Relaxed structures from a DFT study of F on O's site next to Li on Zn's site in ZnO (P63mc)

They can include metastable forms and reference structures, such as a clean host or a free molecule. Learned potentials proposed many of the starting structures, and made any amorphous part.

A periodic cell (FLiO69Zn69), relaxed in HSE06:
140
Lattice="0 11.2562 -5.221 8.1234 -8.4421 -5.221 -8.1234 -8.4421 -5.221" pbc="T T T"
O -0.002 -9.383 -13.679
O 0.003 -3.749 -13.679
Zn 0.028 -7.489 -13.087
Zn 1.625 -4.733 -13.07
Zn -3.255 -1.872 -13.052
Zn -1.631 -4.699 -13.044
Zn 0.002 -1.867 -13.038
Zn 3.248 -1.867 -13.038
O 0.003 -13.13 -11.071
O -1.626 -10.317 -11.073
O 1.625 -10.321 -11.072
O -3.249 -7.507 -11.066
O -0.002 -7.505 -11.078
O 3.251 -7.505 -11.078
O -1.626 -4.689 -11.064
O 1.625 -4.683 -11.074
O -3.252 -1.876 -11.069
O -0.001 -1.873 -11.061
O 3.25 -1.873 -11.06
O -4.874 0.94 -11.066
O -1.623 0.943 -11.067
O 1.625 0.939 -11.067
O 4.872 0.944 -11.067
Zn 0 -9.374 -10.453
Zn -1.617 -6.57 -10.452
Zn 1.625 -6.567 -10.466
Zn -4.884 -0.904 -10.453
Zn -0.138 -14.94 -10.392
Zn -1.636 -12.178 -10.443
Zn 1.624 -12.181 -10.436
Zn 0.003 -3.753 -10.446
Zn 3.246 -3.753 -10.446
Zn -3.249 -3.743 -10.443
Zn -1.634 -0.932 -10.447
Zn 1.625 -0.933 -10.437
Zn 4.883 -0.932 -10.447
Li -6.498 1.732 -10.395
Zn -3.284 1.849 -10.443
Zn 6.534 1.849 -10.443
Zn -0.002 1.872 -10.439
Zn 3.251 1.872 -10.438
O -1.622 -12.197 -8.46
O 1.624 -12.195 -8.455
O -3.255 -9.386 -8.463
O -0.002 -9.385 -8.463
O 3.251 -9.385 -8.463
O -1.624 -6.569 -8.461
O 1.625 -6.568 -8.47
O 4.873 -6.569 -8.461
O -6.499 -3.755 -8.456
O -3.247 -3.753 -8.455
O 0 -3.756 -8.46
O 3.249 -3.756 -8.46
O 6.496 -3.753 -8.455
O -4.872 -0.942 -8.459
O -1.624 -0.937 -8.46
O 1.625 -0.935 -8.45
O 4.873 -0.937 -8.46
O -6.499 1.881 -8.465
O -3.244 1.879 -8.453
O 6.493 1.879 -8.453
O -4.877 4.694 -8.458
O -1.628 4.691 -8.461
O 1.625 4.69 -8.459
O 4.877 4.691 -8.461
O -4.87 -6.566 -8.447
O 0.003 1.877 -8.449
O 3.246 1.877 -8.449
Zn -4.902 0.953 -7.866
Zn -4.88 -10.323 -7.786
Zn -1.629 -10.317 -7.83
Zn 1.625 -10.313 -7.832
Zn 4.878 -10.317 -7.83
Zn -3.237 -7.519 -7.843
Zn 0.005 -7.508 -7.843
Zn 3.244 -7.508 -7.843
Zn -4.872 -4.678 -7.841
Zn -1.623 -4.693 -7.836
Zn 1.624 -4.696 -7.839
Zn 4.872 -4.693 -7.836
Zn -6.499 -1.866 -7.843
Zn -3.253 -1.869 -7.841
Zn -0.003 -1.879 -7.843
Zn 3.252 -1.879 -7.842
Zn 6.502 -1.869 -7.841
Zn -1.629 0.937 -7.837
Zn 1.625 0.939 -7.821
Zn 4.879 0.937 -7.837
Zn -3.244 3.743 -7.823
Zn 0 3.756 -7.833
Zn 3.249 3.756 -7.833
Zn -1.619 6.571 -7.83
Zn 1.625 6.571 -7.831
O -3.244 -7.511 -5.854
O 0.005 -7.509 -5.854
O 3.244 -7.509 -5.854
O 6.494 -7.511 -5.854
F -6.499 -7.444 -5.867
O 1.625 -4.694 -5.853
O -3.249 -1.875 -5.852
O -0.004 -1.884 -5.858
O 3.253 -1.884 -5.858
O -4.878 -4.688 -5.849
O -1.63 -4.697 -5.848
O 4.879 -4.697 -5.848
O -1.626 0.935 -5.846
O 1.625 0.936 -5.822
O -3.249 3.754 -5.843
O -0.001 3.754 -5.844
O 3.25 3.754 -5.844
O -1.622 6.566 -5.848
O 1.625 6.562 -5.849
O 0.001 9.383 -5.845
Zn -1.606 -6.573 -5.224
Zn 1.625 -6.566 -5.224
Zn 4.855 -6.573 -5.224
Zn -4.737 -6.498 -5.171
Zn 0 -3.756 -5.223
Zn 3.249 -3.756 -5.223
Zn -3.239 -3.736 -5.222
Zn 1.624 -0.964 -5.241
Zn -4.875 -0.931 -5.233
Zn -1.621 -0.943 -5.224
Zn 4.87 -0.942 -5.223
Zn -3.257 1.872 -5.231
Zn -0.014 1.883 -5.237
Zn 3.263 1.883 -5.237
Zn -1.626 4.7 -5.222
Zn 1.624 4.701 -5.226
Zn 0.01 7.539 -5.232
O -3.252 -3.755 -3.238
O 0.001 -3.752 -3.244
O 3.248 -3.752 -3.244
O -1.62 -0.944 -3.242
O 1.624 -0.947 -3.249
O -0.004 1.877 -3.227
Zn 1.624 0.922 -2.793
Zn 0.005 -1.881 -2.565
Zn -1.638 0.923 -2.622
Zn -0.002 3.764 -2.62

A periodic cell (FLiO69Zn69), relaxed in DD-r2SCAN (23.1% exact exchange):
140
Lattice="0 11.1744 -5.1763 8.0644 -8.3808 -5.1763 -8.0644 -8.3808 -5.1763" pbc="T T T"
O -0.003 -9.314 -13.561
O 0.004 -3.72 -13.561
Zn 0.027 -7.433 -12.98
Zn 1.612 -4.695 -12.956
Zn -1.618 -4.663 -12.933
Zn -3.232 -1.857 -12.94
Zn 0.002 -1.853 -12.926
Zn 3.223 -1.853 -12.926
O 0.005 -13.035 -10.974
O -1.614 -10.242 -10.977
O 1.612 -10.244 -10.976
O -3.226 -7.451 -10.969
O -0.002 -7.449 -10.985
O 3.227 -7.449 -10.985
O -1.615 -4.652 -10.968
O 1.612 -4.647 -10.977
O -3.23 -1.86 -10.972
O -0.001 -1.858 -10.963
O 3.226 -1.858 -10.963
O -4.84 0.938 -10.97
O -1.611 0.938 -10.971
O 1.612 0.933 -10.971
O 4.836 0.938 -10.971
Zn -1.623 -12.091 -10.355
Zn 0 -9.304 -10.366
Zn -1.605 -6.521 -10.364
Zn 1.612 -6.518 -10.378
Zn -3.226 -3.713 -10.354
Zn 0.002 -3.724 -10.356
Zn 3.223 -3.724 -10.356
Zn -4.851 -0.894 -10.364
Zn -1.623 -0.924 -10.358
Zn 4.848 -0.924 -10.358
Zn -3.259 1.838 -10.353
Zn 6.484 1.838 -10.353
Zn -0.129 -14.836 -10.307
Zn 1.612 -12.091 -10.347
Zn 1.612 -0.925 -10.347
Li -6.452 1.732 -10.31
Zn -0.002 1.86 -10.348
Zn 3.227 1.86 -10.348
O -1.61 -12.109 -8.386
O 1.612 -12.105 -8.381
O -3.232 -9.318 -8.39
O -0.002 -9.316 -8.391
O 3.227 -9.316 -8.391
O -4.835 -6.517 -8.369
O -1.612 -6.52 -8.388
O 1.612 -6.52 -8.398
O 4.836 -6.52 -8.388
O -6.452 -3.726 -8.383
O -3.224 -3.725 -8.381
O 0 -3.728 -8.385
O 3.225 -3.728 -8.385
O 6.448 -3.725 -8.381
O -4.837 -0.934 -8.385
O -1.612 -0.929 -8.387
O 1.612 -0.926 -8.376
O 4.837 -0.929 -8.386
O -6.452 1.871 -8.394
O -3.219 1.867 -8.379
O 0.003 1.865 -8.374
O 3.222 1.865 -8.374
O 6.444 1.867 -8.379
O -4.843 4.661 -8.385
O -1.617 4.658 -8.386
O 1.612 4.657 -8.384
O 4.842 4.658 -8.387
Zn -1.617 -10.242 -7.764
Zn 1.612 -10.237 -7.766
Zn 4.842 -10.242 -7.764
Zn -3.212 -7.465 -7.777
Zn 0.005 -7.453 -7.777
Zn 3.22 -7.453 -7.777
Zn -1.611 -4.659 -7.77
Zn 1.612 -4.662 -7.773
Zn 4.836 -4.659 -7.77
Zn -4.837 -4.642 -7.774
Zn -6.452 -1.852 -7.777
Zn -3.229 -1.854 -7.774
Zn -0.003 -1.865 -7.777
Zn 3.228 -1.865 -7.777
Zn 6.454 -1.854 -7.774
Zn -4.866 0.948 -7.803
Zn -1.617 0.931 -7.768
Zn 1.612 0.934 -7.751
Zn 4.842 0.931 -7.768
Zn -3.222 3.718 -7.757
Zn -0.001 3.73 -7.765
Zn 3.226 3.73 -7.765
Zn -1.607 6.524 -7.764
Zn 1.612 6.525 -7.765
Zn -4.845 -10.247 -7.722
O -3.221 -7.456 -5.803
O 0.005 -7.454 -5.802
O 3.22 -7.454 -5.802
O 6.446 -7.456 -5.803
F -6.452 -7.391 -5.816
O -4.845 -4.655 -5.798
O -1.619 -4.663 -5.797
O 1.612 -4.659 -5.802
O 4.844 -4.663 -5.797
O -3.226 -1.861 -5.8
O -0.004 -1.87 -5.807
O 3.229 -1.87 -5.807
O -1.614 0.929 -5.793
O 1.613 0.93 -5.768
O -3.225 3.729 -5.791
O -0.002 3.727 -5.791
O 3.226 3.727 -5.791
O -1.609 6.521 -5.796
O 1.612 6.516 -5.798
O 0.001 9.319 -5.794
Zn -1.595 -6.525 -5.18
Zn 1.612 -6.518 -5.179
Zn 4.82 -6.525 -5.18
Zn -3.217 -3.71 -5.178
Zn -0.001 -3.729 -5.18
Zn 3.226 -3.729 -5.18
Zn 1.612 -0.957 -5.198
Zn -4.839 -0.923 -5.19
Zn -1.61 -0.936 -5.18
Zn 4.835 -0.936 -5.18
Zn -3.234 1.86 -5.188
Zn -0.014 1.87 -5.189
Zn 3.239 1.87 -5.188
Zn -1.613 4.668 -5.178
Zn 1.612 4.667 -5.181
Zn 0.011 7.486 -5.188
Zn -4.711 -6.456 -5.13
O -3.229 -3.728 -3.209
O 0.001 -3.724 -3.216
O 3.224 -3.724 -3.216
O -1.608 -0.937 -3.214
O 1.612 -0.939 -3.222
O -0.005 1.864 -3.193
Zn 1.612 0.915 -2.76
Zn -1.627 0.916 -2.601
Zn -0.002 3.738 -2.598
Zn 0.006 -1.867 -2.546

A periodic cell (FLiO69Zn69), relaxed in r2SCAN:
140
Lattice="0 11.2083 -5.2113 8.0889 -8.4062 -5.2113 -8.0889 -8.4062 -5.2113" pbc="T T T"
O -0.003 -9.341 -13.657
O 0.005 -3.732 -13.654
Zn 0.03 -7.454 -13.065
Zn -1.623 -4.678 -13.018
Zn 1.617 -4.712 -13.042
Zn -3.242 -1.862 -13.025
Zn 0.001 -1.859 -13.01
Zn 3.233 -1.858 -13.01
O 0.007 -13.075 -11.052
O -1.618 -10.273 -11.055
O 1.617 -10.275 -11.055
O -0.002 -7.472 -11.064
O 3.236 -7.472 -11.064
O 1.617 -4.662 -11.055
O -3.236 -7.474 -11.046
O -1.62 -4.667 -11.045
O -3.242 -1.865 -11.049
O -0.001 -1.864 -11.04
O 3.236 -1.864 -11.04
O -4.859 0.944 -11.047
O -1.616 0.941 -11.049
O 1.617 0.936 -11.048
O 4.85 0.941 -11.048
Zn -0.135 -14.878 -10.372
Zn -1.628 -12.128 -10.422
Zn 1.617 -12.126 -10.413
Zn 0 -9.332 -10.433
Zn -1.61 -6.541 -10.431
Zn 1.617 -6.538 -10.445
Zn -3.236 -3.724 -10.421
Zn 0.002 -3.736 -10.423
Zn 3.232 -3.736 -10.423
Zn -4.866 -0.893 -10.432
Zn -1.629 -0.927 -10.425
Zn 1.617 -0.928 -10.414
Zn 4.863 -0.927 -10.425
Li -6.471 1.762 -10.388
Zn -3.27 1.84 -10.421
Zn 6.505 1.84 -10.421
Zn -0.002 1.865 -10.415
Zn 3.236 1.865 -10.415
O -3.241 -9.347 -8.451
O -0.002 -9.344 -8.451
O 3.237 -9.344 -8.451
O 1.617 -6.54 -8.458
O -6.471 1.877 -8.461
O -1.615 -12.145 -8.446
O 1.617 -12.141 -8.44
O -4.848 -6.536 -8.428
O -1.616 -6.54 -8.448
O 4.851 -6.54 -8.448
O -6.472 -3.736 -8.443
O -3.233 -3.736 -8.441
O 0 -3.739 -8.445
O 3.235 -3.739 -8.445
O 6.467 -3.736 -8.441
O -4.852 -0.935 -8.446
O -1.617 -0.932 -8.446
O 1.617 -0.928 -8.436
O 4.851 -0.932 -8.446
O -3.23 1.872 -8.439
O 0.003 1.87 -8.434
O 3.232 1.87 -8.434
O 6.464 1.872 -8.439
O -4.858 4.675 -8.442
O -1.622 4.672 -8.446
O 1.617 4.671 -8.444
O 4.857 4.672 -8.446
Zn -4.884 0.952 -7.853
Zn -4.858 -10.28 -7.77
Zn -1.622 -10.273 -7.813
Zn 1.617 -10.267 -7.815
Zn 4.857 -10.273 -7.813
Zn -3.221 -7.488 -7.827
Zn 0.004 -7.476 -7.826
Zn 3.23 -7.476 -7.826
Zn -4.852 -4.655 -7.824
Zn -1.616 -4.673 -7.819
Zn 1.617 -4.676 -7.822
Zn 4.851 -4.673 -7.82
Zn -6.472 -1.856 -7.827
Zn -3.239 -1.859 -7.824
Zn -0.003 -1.87 -7.826
Zn 3.238 -1.87 -7.826
Zn 6.474 -1.859 -7.824
Zn -1.622 0.934 -7.818
Zn 1.617 0.937 -7.8
Zn 4.857 0.934 -7.817
Zn -3.231 3.728 -7.806
Zn -0.001 3.741 -7.814
Zn 3.236 3.741 -7.814
Zn -1.612 6.544 -7.813
Zn 1.617 6.545 -7.814
F -6.471 -7.429 -5.852
O -3.231 -7.482 -5.846
O 0.005 -7.477 -5.845
O 3.229 -7.477 -5.845
O 6.465 -7.482 -5.846
O -4.861 -4.668 -5.841
O -1.624 -4.678 -5.839
O 1.617 -4.674 -5.844
O 4.859 -4.678 -5.84
O -3.236 -1.867 -5.844
O -0.004 -1.876 -5.849
O 3.239 -1.876 -5.849
O -1.619 0.932 -5.835
O 1.617 0.932 -5.81
O -3.234 3.74 -5.833
O -0.001 3.738 -5.833
O 3.236 3.738 -5.833
O -1.613 6.542 -5.838
O 1.617 6.537 -5.84
O 0.005 9.351 -5.835
Zn -4.719 -6.472 -5.16
Zn -1.601 -6.546 -5.211
Zn 1.617 -6.538 -5.21
Zn 4.835 -6.546 -5.212
Zn -3.227 -3.721 -5.21
Zn -0.001 -3.741 -5.212
Zn 3.235 -3.741 -5.212
Zn 1.617 -0.96 -5.228
Zn -4.854 -0.925 -5.222
Zn -1.615 -0.94 -5.213
Zn 4.85 -0.939 -5.212
Zn -3.245 1.865 -5.22
Zn -0.014 1.875 -5.22
Zn 3.248 1.875 -5.219
Zn -1.618 4.682 -5.21
Zn 1.617 4.682 -5.214
Zn 0.012 7.513 -5.221
O -3.239 -3.739 -3.234
O 0.001 -3.735 -3.241
O 3.234 -3.735 -3.241
O -1.613 -0.941 -3.239
O 1.617 -0.945 -3.244
O -0.006 1.87 -3.217
Zn 1.617 0.918 -2.778
Zn 0.004 -1.874 -2.559
Zn -1.633 0.918 -2.615
Zn -0.002 3.751 -2.613
